Relaxed structures from a DFT study of O at the Σ11 (332)[1-10] symmetric tilt grain boundary in fcc Cu

They can include metastable forms and reference structures, such as a clean host or a free molecule. Learned potentials proposed many of the starting structures, and made any amorphous part.

A slab (Cu248O), relaxed in r2SCAN with the first 40 atoms held:
249
Lattice="10.1135 0 0 5.0567 11.8591 0 0 0 36.2" pbc="T T F"
Cu 3.795 3.041 16.538
Cu 6.323 3.041 16.538
Cu 8.852 3.041 16.538
Cu 11.379 3.041 16.538
Cu 2.531 0.816 16.65
Cu 5.059 0.816 16.65
Cu 7.587 0.816 16.65
Cu 10.115 0.816 16.65
Cu 6.323 10.397 17.02
Cu 8.852 10.397 17.02
Cu 11.379 10.397 17.02
Cu 13.908 10.397 17.02
Cu 3.795 6.149 17.54
Cu 6.323 6.149 17.54
Cu 8.852 6.149 17.54
Cu 11.379 6.149 17.54
Cu 5.059 8.313 17.496
Cu 7.587 8.313 17.496
Cu 10.115 8.313 17.496
Cu 12.644 8.313 17.496
Cu 1.266 0.22 18.663
Cu 3.795 0.22 18.663
Cu 6.323 0.22 18.663
Cu 8.852 0.22 18.663
Cu 2.531 2.384 18.707
Cu 5.059 2.384 18.707
Cu 7.587 2.384 18.707
Cu 10.115 2.384 18.707
Cu 3.795 4.467 19.183
Cu 6.323 4.467 19.183
Cu 8.852 4.467 19.183
Cu 11.379 4.467 19.183
Cu 5.059 6.745 19.553
Cu 7.587 6.745 19.553
Cu 10.115 6.745 19.553
Cu 12.644 6.745 19.553
Cu 6.323 8.971 19.665
Cu 8.852 8.971 19.665
Cu 11.379 8.971 19.665
Cu 13.908 8.971 19.665
O 10.114 10.853 5.448
Cu 8.756 11.641 6.429
Cu 11.473 11.642 6.428
Cu 6.292 11.58 6.519
Cu 13.934 11.58 6.52
Cu 10.113 9.396 6.664
Cu 5.057 9.443 6.798
Cu 7.549 9.437 6.825
Cu 12.678 9.438 6.825
Cu 3.795 7.297 7.153
Cu 6.318 7.297 7.153
Cu 8.846 7.295 7.15
Cu 11.381 7.295 7.15
Cu 2.529 5.155 7.504
Cu 5.056 5.152 7.504
Cu 7.584 5.155 7.503
Cu 10.113 5.154 7.502
Cu 3.792 3.01 7.855
Cu 6.322 3.01 7.855
Cu 8.849 3.017 7.857
Cu 11.378 3.017 7.857
Cu 2.526 0.899 8.242
Cu 7.588 0.899 8.243
Cu 5.057 0.897 8.252
Cu 10.114 0.917 8.273
Cu 6.323 10.573 8.708
Cu 8.852 10.582 8.667
Cu 11.377 10.583 8.667
Cu 13.905 10.574 8.708
Cu 5.058 8.386 9.042
Cu 7.589 8.385 9.039
Cu 10.115 8.414 8.976
Cu 12.64 8.386 9.039
Cu 3.794 6.213 9.397
Cu 6.321 6.213 9.396
Cu 8.851 6.212 9.395
Cu 11.378 6.213 9.396
Cu 2.532 4.046 9.76
Cu 5.059 4.045 9.758
Cu 7.585 4.046 9.759
Cu 10.115 4.048 9.76
Cu 1.271 1.911 10.181
Cu 3.795 1.905 10.171
Cu 6.323 1.905 10.171
Cu 8.848 1.911 10.182
Cu 5.061 11.646 10.593
Cu 7.592 11.644 10.594
Cu 10.117 11.64 10.585
Cu 12.643 11.643 10.595
Cu 6.327 9.47 10.938
Cu 8.857 9.472 10.917
Cu 11.378 9.473 10.917
Cu 13.909 9.47 10.938
Cu 5.061 7.295 11.29
Cu 7.59 7.296 11.285
Cu 10.117 7.306 11.264
Cu 12.644 7.296 11.285
Cu 3.797 5.123 11.658
Cu 6.325 5.123 11.657
Cu 8.854 5.123 11.657
Cu 11.382 5.123 11.657
Cu 2.534 2.974 12.069
Cu 5.059 2.973 12.066
Cu 7.585 2.974 12.068
Cu 10.116 2.975 12.073
Cu 1.264 0.857 12.526
Cu 3.795 0.857 12.524
Cu 6.321 0.857 12.524
Cu 8.852 0.857 12.526
Cu 7.589 10.542 12.85
Cu 10.114 10.542 12.845
Cu 12.64 10.541 12.849
Cu 5.058 10.543 12.853
Cu 3.791 8.376 13.187
Cu 6.321 8.376 13.188
Cu 8.851 8.378 13.179
Cu 11.376 8.378 13.179
Cu 5.057 6.205 13.548
Cu 7.586 6.207 13.544
Cu 10.114 6.21 13.536
Cu 12.642 6.207 13.544
Cu 3.794 4.029 13.948
Cu 6.321 4.029 13.949
Cu 8.849 4.029 13.949
Cu 11.38 4.029 13.948
Cu 2.529 1.954 14.467
Cu 5.058 1.954 14.469
Cu 7.587 1.954 14.467
Cu 10.115 1.955 14.471
Cu 6.324 11.603 14.768
Cu 8.852 11.603 14.766
Cu 11.379 11.603 14.766
Cu 13.907 11.603 14.767
Cu 5.058 9.425 15.11
Cu 7.588 9.425 15.109
Cu 10.115 9.426 15.108
Cu 12.643 9.425 15.109
Cu 3.795 7.299 15.439
Cu 6.324 7.299 15.439
Cu 8.852 7.3 15.436
Cu 11.379 7.3 15.436
Cu 2.53 5.069 15.777
Cu 5.058 5.068 15.778
Cu 7.587 5.07 15.776
Cu 10.115 5.071 15.772
Cu 5.059 10.998 20.428
Cu 7.587 10.998 20.427
Cu 10.116 10.998 20.428
Cu 12.644 10.998 20.427
Cu 1.266 1.37 20.764
Cu 3.795 1.371 20.764
Cu 6.323 1.37 20.764
Cu 8.851 1.37 20.764
Cu 2.529 3.497 21.094
Cu 5.058 3.498 21.094
Cu 7.586 3.497 21.094
Cu 10.114 3.497 21.094
Cu 3.794 5.675 21.437
Cu 6.322 5.675 21.437
Cu 8.851 5.675 21.436
Cu 11.379 5.675 21.436
Cu 5.057 7.885 21.736
Cu 7.585 7.884 21.735
Cu 10.114 7.884 21.736
Cu 12.642 7.884 21.736
Cu 6.321 9.958 22.257
Cu 8.85 9.958 22.257
Cu 11.378 9.958 22.258
Cu 13.906 9.958 22.257
Cu 2.528 0.276 22.658
Cu 5.056 0.276 22.658
Cu 7.584 0.276 22.658
Cu 10.113 0.276 22.658
Cu 1.263 2.447 23.016
Cu 3.791 2.448 23.016
Cu 6.32 2.447 23.016
Cu 8.848 2.447 23.016
Cu 2.528 4.615 23.353
Cu 5.056 4.615 23.353
Cu 7.584 4.615 23.353
Cu 10.113 4.615 23.352
Cu 3.793 6.789 23.681
Cu 6.321 6.789 23.68
Cu 8.849 6.789 23.68
Cu 11.378 6.789 23.68
Cu 5.058 8.904 24.141
Cu 7.586 8.903 24.14
Cu 10.115 8.904 24.14
Cu 12.643 8.904 24.14
Cu 6.324 11.053 24.548
Cu 8.852 11.053 24.549
Cu 11.38 11.053 24.549
Cu 13.909 11.053 24.549
Cu 2.531 1.367 24.916
Cu 5.06 1.367 24.916
Cu 7.588 1.367 24.916
Cu 10.116 1.367 24.917
Cu 3.795 3.542 25.268
Cu 6.324 3.542 25.268
Cu 8.852 3.542 25.267
Cu 11.38 3.542 25.267
Cu 2.531 5.718 25.613
Cu 5.06 5.718 25.613
Cu 7.588 5.718 25.613
Cu 10.116 5.718 25.612
Cu 3.794 7.838 26.036
Cu 6.322 7.838 26.036
Cu 8.851 7.838 26.036
Cu 11.379 7.838 26.036
Cu 5.058 9.98 26.449
Cu 7.586 9.979 26.448
Cu 10.114 9.979 26.448
Cu 12.643 9.979 26.448
Cu 1.264 0.287 26.811
Cu 3.792 0.287 26.81
Cu 6.321 0.287 26.811
Cu 8.849 0.287 26.811
Cu 2.528 2.459 27.165
Cu 5.057 2.459 27.165
Cu 7.586 2.459 27.166
Cu 10.114 2.459 27.165
Cu 3.792 4.642 27.503
Cu 6.321 4.643 27.503
Cu 8.849 4.643 27.503
Cu 11.377 4.643 27.503
Cu 5.055 6.833 27.965
Cu 7.584 6.833 27.965
Cu 10.112 6.833 27.965
Cu 12.641 6.833 27.965
Cu 6.32 8.948 28.353
Cu 8.848 8.948 28.353
Cu 11.377 8.948 28.353
Cu 13.905 8.948 28.353
Cu 5.055 11.092 28.705
Cu 7.583 11.092 28.704
Cu 10.112 11.092 28.704
Cu 12.64 11.092 28.704
Cu 1.263 1.379 29.056
Cu 3.791 1.379 29.056
Cu 6.319 1.379 29.056
Cu 8.848 1.379 29.057
Cu 2.526 3.516 29.407
Cu 5.055 3.516 29.407
Cu 7.583 3.516 29.407
Cu 10.112 3.516 29.407
Cu 3.791 5.631 29.709
Cu 6.319 5.632 29.709
Cu 8.848 5.632 29.708
Cu 11.376 5.631 29.709

A slab (Cu248O), relaxed in r2SCAN with the first 40 atoms held:
249
Lattice="10.1135 0 0 5.0567 11.8591 0 0 0 36.2" pbc="T T F"
Cu 3.795 3.041 16.538
Cu 6.323 3.041 16.538
Cu 8.852 3.041 16.538
Cu 11.379 3.041 16.538
Cu 2.531 0.816 16.65
Cu 5.059 0.816 16.65
Cu 7.587 0.816 16.65
Cu 10.115 0.816 16.65
Cu 6.323 10.397 17.02
Cu 8.852 10.397 17.02
Cu 11.379 10.397 17.02
Cu 13.908 10.397 17.02
Cu 3.795 6.149 17.54
Cu 6.323 6.149 17.54
Cu 8.852 6.149 17.54
Cu 11.379 6.149 17.54
Cu 5.059 8.313 17.496
Cu 7.587 8.313 17.496
Cu 10.115 8.313 17.496
Cu 12.644 8.313 17.496
Cu 1.266 0.22 18.663
Cu 3.795 0.22 18.663
Cu 6.323 0.22 18.663
Cu 8.852 0.22 18.663
Cu 2.531 2.384 18.707
Cu 5.059 2.384 18.707
Cu 7.587 2.384 18.707
Cu 10.115 2.384 18.707
Cu 3.795 4.467 19.183
Cu 6.323 4.467 19.183
Cu 8.852 4.467 19.183
Cu 11.379 4.467 19.183
Cu 5.059 6.745 19.553
Cu 7.587 6.745 19.553
Cu 10.115 6.745 19.553
Cu 12.644 6.745 19.553
Cu 6.323 8.971 19.665
Cu 8.852 8.971 19.665
Cu 11.379 8.971 19.665
Cu 13.908 8.971 19.665
Cu 6.32 11.569 6.494
Cu 8.849 11.569 6.494
Cu 11.377 11.569 6.494
Cu 13.905 11.569 6.494
Cu 5.056 9.454 6.796
Cu 7.585 9.454 6.796
Cu 10.113 9.454 6.796
Cu 12.642 9.454 6.796
Cu 3.793 7.317 7.146
Cu 6.321 7.317 7.146
Cu 8.849 7.317 7.146
Cu 11.378 7.317 7.145
Cu 2.528 5.171 7.497
Cu 5.056 5.171 7.497
Cu 7.585 5.171 7.497
Cu 10.113 5.171 7.497
Cu 3.793 3.027 7.848
Cu 6.321 3.026 7.848
Cu 8.85 3.026 7.848
Cu 11.378 3.026 7.848
Cu 2.529 0.912 8.237
Cu 5.057 0.912 8.237
Cu 7.585 0.912 8.237
Cu 10.114 0.912 8.237
Cu 6.322 10.58 8.7
Cu 8.85 10.58 8.7
Cu 11.379 10.58 8.699
Cu 13.907 10.58 8.699
Cu 5.058 8.396 9.037
Cu 7.587 8.396 9.037
Cu 10.115 8.396 9.037
Cu 12.643 8.396 9.037
Cu 3.793 6.224 9.391
Cu 6.322 6.224 9.391
Cu 8.851 6.224 9.391
Cu 11.379 6.224 9.391
Cu 2.53 4.057 9.753
Cu 5.059 4.057 9.753
Cu 7.587 4.057 9.754
Cu 10.116 4.057 9.753
Cu 1.267 1.916 10.166
Cu 3.795 1.916 10.166
Cu 6.324 1.916 10.166
Cu 8.852 1.916 10.166
Cu 5.06 11.654 10.59
Cu 7.589 11.654 10.591
Cu 10.117 11.654 10.59
Cu 12.646 11.654 10.59
Cu 6.325 9.478 10.936
Cu 8.853 9.478 10.935
Cu 11.382 9.478 10.935
Cu 13.91 9.479 10.935
Cu 5.06 7.302 11.286
Cu 7.589 7.302 11.286
Cu 10.117 7.302 11.286
Cu 12.646 7.302 11.286
Cu 3.796 5.129 11.653
Cu 6.325 5.129 11.653
Cu 8.853 5.129 11.653
Cu 11.381 5.13 11.653
Cu 2.53 2.98 12.061
Cu 5.059 2.98 12.062
Cu 7.587 2.98 12.062
Cu 10.116 2.979 12.062
Cu 1.265 0.865 12.523
Cu 3.793 0.865 12.523
Cu 6.322 0.865 12.523
Cu 8.85 0.865 12.523
Cu 12.642 10.55 12.85
Cu 5.057 10.55 12.85
Cu 7.585 10.55 12.85
Cu 10.114 10.55 12.85
Cu 3.792 8.382 13.186
Cu 6.32 8.38 13.187
Cu 8.848 8.381 13.186
Cu 11.377 8.381 13.187
Cu 5.056 6.21 13.545
Cu 7.585 6.21 13.545
Cu 10.113 6.21 13.545
Cu 12.642 6.21 13.545
Cu 3.793 4.032 13.944
Cu 6.322 4.032 13.945
Cu 8.85 4.032 13.944
Cu 11.378 4.033 13.944
Cu 2.529 1.959 14.468
Cu 5.058 1.958 14.468
Cu 7.586 1.958 14.467
Cu 10.114 1.959 14.467
Cu 6.323 11.607 14.766
Cu 8.851 11.607 14.766
Cu 11.379 11.607 14.766
Cu 13.908 11.608 14.766
Cu 5.059 9.429 15.108
Cu 7.587 9.429 15.109
Cu 10.115 9.429 15.109
Cu 12.644 9.429 15.109
Cu 3.796 7.302 15.439
Cu 6.324 7.302 15.439
Cu 8.852 7.302 15.439
Cu 11.38 7.302 15.439
Cu 2.531 5.07 15.775
Cu 5.059 5.069 15.775
Cu 7.588 5.069 15.776
Cu 10.116 5.07 15.775
Cu 5.058 10.999 20.428
Cu 7.589 10.999 20.427
Cu 10.117 10.999 20.43
Cu 12.643 10.999 20.43
Cu 1.267 1.369 20.765
Cu 3.796 1.37 20.766
Cu 6.325 1.371 20.766
Cu 8.852 1.37 20.766
Cu 2.53 3.497 21.093
Cu 5.059 3.499 21.095
Cu 7.587 3.499 21.094
Cu 10.117 3.497 21.092
Cu 3.795 5.68 21.436
Cu 6.324 5.678 21.433
Cu 8.853 5.68 21.435
Cu 11.381 5.679 21.44
Cu 5.059 7.891 21.732
Cu 7.588 7.891 21.731
Cu 10.117 7.892 21.733
Cu 12.644 7.892 21.734
Cu 6.324 9.963 22.255
Cu 8.854 9.965 22.263
Cu 11.38 9.965 22.268
Cu 13.907 9.963 22.263
Cu 2.531 0.278 22.661
Cu 5.06 0.28 22.664
Cu 7.586 0.28 22.665
Cu 10.115 0.278 22.662
Cu 1.266 2.446 23.019
Cu 3.796 2.45 23.015
Cu 6.322 2.451 23.018
Cu 8.849 2.45 23.016
Cu 2.533 4.618 23.345
Cu 5.06 4.622 23.349
Cu 7.588 4.622 23.35
Cu 10.114 4.618 23.346
Cu 3.795 6.8 23.675
Cu 6.324 6.798 23.672
Cu 8.852 6.8 23.675
Cu 11.38 6.801 23.684
Cu 5.061 8.914 24.136
Cu 7.589 8.914 24.136
Cu 10.119 8.912 24.149
Cu 12.644 8.912 24.15
Cu 6.326 11.06 24.552
Cu 8.858 11.061 24.56
Cu 11.383 11.058 24.567
Cu 13.908 11.06 24.559
Cu 2.542 1.369 24.921
Cu 5.064 1.37 24.925
Cu 7.588 1.37 24.925
Cu 10.11 1.369 24.921
Cu 3.802 3.547 25.263
Cu 8.851 3.547 25.263
Cu 6.327 3.551 25.265
Cu 11.383 3.551 25.255
Cu 2.534 5.724 25.595
Cu 5.063 5.728 25.604
Cu 7.59 5.728 25.605
Cu 10.118 5.723 25.595
Cu 3.798 7.852 26.028
Cu 6.326 7.851 26.025
Cu 8.852 7.851 26.028
Cu 11.381 7.861 26.065
Cu 5.06 9.996 26.447
Cu 7.59 9.996 26.447
Cu 10.123 9.988 26.481
Cu 12.64 9.987 26.48
Cu 1.267 0.312 26.799
Cu 3.813 0.286 26.843
Cu 6.324 0.29 26.838
Cu 8.835 0.287 26.843
Cu 2.528 2.478 27.154
Cu 5.059 2.472 27.165
Cu 7.59 2.471 27.164
Cu 10.12 2.478 27.154
Cu 3.797 4.652 27.493
Cu 6.324 4.653 27.498
Cu 8.851 4.651 27.493
Cu 11.381 4.651 27.489
Cu 5.066 6.832 27.948
Cu 7.581 6.832 27.949
Cu 10.105 6.819 27.931
Cu 12.655 6.819 27.931
Cu 3.837 8.935 28.33
Cu 8.811 8.935 28.331
Cu 6.324 8.955 28.353
Cu 11.381 8.852 28.456
Cu 5.083 11.118 28.695
Cu 7.564 11.118 28.696
Cu 10.04 11.132 28.809
Cu 12.72 11.132 28.809
Cu 6.323 1.449 29.049
Cu 1.267 1.416 29.054
Cu 3.775 1.427 29.051
Cu 8.873 1.427 29.052
Cu 2.527 3.554 29.401
Cu 5.054 3.551 29.41
Cu 7.593 3.551 29.41
Cu 10.119 3.554 29.401
Cu 3.797 5.663 29.7
Cu 6.323 5.66 29.708
Cu 8.85 5.663 29.7
Cu 11.38 5.67 29.692
O 11.38 10.22 29.737

A slab (Cu248O), relaxed in r2SCAN with the first 40 atoms held:
249
Lattice="10.1135 0 0 5.0567 11.8591 0 0 0 36.2" pbc="T T F"
Cu 3.795 3.041 16.538
Cu 6.323 3.041 16.538
Cu 8.852 3.041 16.538
Cu 11.379 3.041 16.538
Cu 2.531 0.816 16.65
Cu 5.059 0.816 16.65
Cu 7.587 0.816 16.65
Cu 10.115 0.816 16.65
Cu 6.323 10.397 17.02
Cu 8.852 10.397 17.02
Cu 11.379 10.397 17.02
Cu 13.908 10.397 17.02
Cu 3.795 6.149 17.54
Cu 6.323 6.149 17.54
Cu 8.852 6.149 17.54
Cu 11.379 6.149 17.54
Cu 5.059 8.313 17.496
Cu 7.587 8.313 17.496
Cu 10.115 8.313 17.496
Cu 12.644 8.313 17.496
Cu 1.266 0.22 18.663
Cu 3.795 0.22 18.663
Cu 6.323 0.22 18.663
Cu 8.852 0.22 18.663
Cu 2.531 2.384 18.707
Cu 5.059 2.384 18.707
Cu 7.587 2.384 18.707
Cu 10.115 2.384 18.707
Cu 3.795 4.467 19.183
Cu 6.323 4.467 19.183
Cu 8.852 4.467 19.183
Cu 11.379 4.467 19.183
Cu 5.059 6.745 19.553
Cu 7.587 6.745 19.553
Cu 10.115 6.745 19.553
Cu 12.644 6.745 19.553
Cu 6.323 8.971 19.665
Cu 8.852 8.971 19.665
Cu 11.379 8.971 19.665
Cu 13.908 8.971 19.665
Cu 6.319 11.562 6.494
Cu 8.848 11.562 6.494
Cu 11.376 11.562 6.494
Cu 13.904 11.562 6.494
Cu 5.055 9.447 6.796
Cu 7.584 9.447 6.796
Cu 10.112 9.447 6.795
Cu 12.64 9.447 6.795
Cu 3.791 7.31 7.146
Cu 6.319 7.31 7.146
Cu 8.848 7.31 7.146
Cu 11.376 7.31 7.146
Cu 2.527 5.164 7.498
Cu 5.055 5.164 7.498
Cu 7.584 5.164 7.499
Cu 10.112 5.164 7.498
Cu 3.792 3.019 7.849
Cu 6.32 3.02 7.85
Cu 8.848 3.02 7.849
Cu 11.377 3.02 7.849
Cu 2.527 0.905 8.237
Cu 5.056 0.904 8.238
Cu 7.584 0.905 8.237
Cu 10.112 0.905 8.237
Cu 6.321 10.574 8.7
Cu 8.849 10.573 8.699
Cu 11.378 10.573 8.7
Cu 13.906 10.574 8.7
Cu 5.057 8.39 9.037
Cu 7.585 8.389 9.037
Cu 10.114 8.39 9.037
Cu 12.642 8.39 9.037
Cu 3.792 6.218 9.392
Cu 6.321 6.218 9.392
Cu 8.849 6.218 9.392
Cu 11.378 6.218 9.392
Cu 2.53 4.051 9.754
Cu 5.058 4.051 9.754
Cu 7.586 4.051 9.755
Cu 10.115 4.051 9.754
Cu 1.266 1.91 10.166
Cu 3.794 1.91 10.166
Cu 6.323 1.91 10.167
Cu 8.851 1.91 10.166
Cu 5.06 11.648 10.59
Cu 7.588 11.648 10.59
Cu 10.116 11.648 10.59
Cu 12.645 11.649 10.59
Cu 6.324 9.473 10.935
Cu 8.852 9.473 10.935
Cu 11.381 9.473 10.935
Cu 13.909 9.473 10.935
Cu 5.06 7.297 11.286
Cu 7.588 7.297 11.287
Cu 10.116 7.297 11.286
Cu 12.645 7.297 11.286
Cu 3.795 5.125 11.654
Cu 6.324 5.125 11.654
Cu 8.852 5.125 11.654
Cu 11.381 5.125 11.654
Cu 2.53 2.974 12.062
Cu 5.058 2.975 12.062
Cu 7.587 2.975 12.062
Cu 10.115 2.974 12.062
Cu 1.264 0.861 12.523
Cu 3.793 0.861 12.522
Cu 6.321 0.86 12.523
Cu 8.85 0.861 12.523
Cu 5.057 10.546 12.85
Cu 7.585 10.546 12.85
Cu 10.113 10.546 12.85
Cu 12.642 10.546 12.85
Cu 3.792 8.377 13.187
Cu 6.32 8.378 13.187
Cu 8.848 8.378 13.187
Cu 11.377 8.377 13.187
Cu 5.056 6.207 13.545
Cu 7.585 6.207 13.545
Cu 10.113 6.206 13.545
Cu 12.641 6.207 13.546
Cu 3.793 4.029 13.944
Cu 6.322 4.029 13.945
Cu 8.85 4.029 13.945
Cu 11.378 4.029 13.944
Cu 2.529 1.955 14.467
Cu 5.057 1.956 14.467
Cu 7.585 1.955 14.468
Cu 10.114 1.956 14.467
Cu 6.322 11.605 14.767
Cu 8.851 11.605 14.766
Cu 11.379 11.605 14.766
Cu 13.907 11.605 14.767
Cu 5.058 9.427 15.109
Cu 7.587 9.427 15.109
Cu 10.115 9.427 15.109
Cu 12.643 9.427 15.109
Cu 3.795 7.3 15.439
Cu 6.323 7.3 15.439
Cu 8.852 7.3 15.439
Cu 11.379 7.3 15.439
Cu 2.53 5.068 15.776
Cu 5.059 5.068 15.775
Cu 7.588 5.069 15.775
Cu 10.116 5.069 15.775
Cu 5.058 10.999 20.428
Cu 7.587 11 20.428
Cu 10.116 10.998 20.426
Cu 12.645 11 20.428
Cu 1.266 1.369 20.767
Cu 3.794 1.369 20.765
Cu 6.325 1.369 20.765
Cu 8.853 1.369 20.767
Cu 2.53 3.495 21.096
Cu 5.058 3.494 21.093
Cu 7.586 3.495 21.096
Cu 10.115 3.496 21.096
Cu 3.795 5.673 21.434
Cu 6.322 5.672 21.434
Cu 8.851 5.675 21.436
Cu 11.379 5.675 21.435
Cu 5.059 7.887 21.738
Cu 7.586 7.889 21.733
Cu 10.116 7.886 21.731
Cu 12.645 7.888 21.732
Cu 6.322 9.962 22.259
Cu 8.851 9.961 22.254
Cu 11.379 9.961 22.254
Cu 13.908 9.962 22.259
Cu 2.527 0.277 22.664
Cu 5.057 0.276 22.657
Cu 7.588 0.277 22.663
Cu 10.114 0.276 22.667
Cu 1.263 2.446 23.022
Cu 3.793 2.444 23.019
Cu 6.321 2.444 23.019
Cu 8.851 2.446 23.021
Cu 2.528 4.614 23.351
Cu 5.057 4.609 23.353
Cu 7.587 4.614 23.35
Cu 10.115 4.614 23.355
Cu 3.792 6.79 23.67
Cu 6.324 6.79 23.669
Cu 8.851 6.792 23.672
Cu 11.379 6.792 23.673
Cu 5.059 8.915 24.144
Cu 7.587 8.91 24.136
Cu 10.116 8.908 24.132
Cu 12.645 8.911 24.136
Cu 8.853 11.056 24.548
Cu 11.382 11.056 24.549
Cu 6.323 11.056 24.563
Cu 13.911 11.056 24.563
Cu 2.528 1.367 24.927
Cu 5.061 1.366 24.92
Cu 7.593 1.367 24.928
Cu 10.117 1.364 24.933
Cu 3.789 3.537 25.27
Cu 6.333 3.537 25.27
Cu 8.855 3.538 25.275
Cu 11.38 3.538 25.275
Cu 2.529 5.715 25.604
Cu 5.06 5.719 25.593
Cu 7.592 5.715 25.604
Cu 10.117 5.719 25.606
Cu 3.795 7.838 26.013
Cu 6.324 7.839 26.013
Cu 8.853 7.843 26.021
Cu 11.379 7.843 26.021
Cu 7.586 9.981 26.448
Cu 10.115 9.982 26.444
Cu 12.645 9.981 26.448
Cu 5.058 9.992 26.487
Cu 1.26 0.29 26.844
Cu 3.793 0.295 26.81
Cu 6.322 0.296 26.81
Cu 8.855 0.29 26.844
Cu 2.513 2.451 27.198
Cu 5.058 2.477 27.153
Cu 7.604 2.451 27.198
Cu 10.115 2.453 27.192
Cu 8.849 4.646 27.5
Cu 11.38 4.646 27.5
Cu 3.797 4.653 27.489
Cu 6.318 4.653 27.488
Cu 5.057 6.83 27.933
Cu 7.587 6.832 27.937
Cu 10.114 6.834 27.944
Cu 12.64 6.832 27.937
Cu 6.33 8.919 28.338
Cu 8.855 8.934 28.349
Cu 11.373 8.934 28.349
Cu 13.897 8.919 28.338
Cu 7.627 11.073 28.683
Cu 10.114 11.094 28.703
Cu 12.6 11.074 28.682
Cu 5.057 10.996 28.791
Cu 3.816 1.403 29.047
Cu 6.298 1.403 29.047
Cu 1.339 1.419 29.169
Cu 8.777 1.419 29.168
Cu 2.549 3.565 29.4
Cu 5.057 3.553 29.402
Cu 7.565 3.564 29.401
Cu 10.113 3.592 29.393
Cu 3.796 5.675 29.696
Cu 6.317 5.674 29.695
Cu 8.841 5.678 29.703
Cu 11.386 5.677 29.703
O 10.115 0.487 30.086
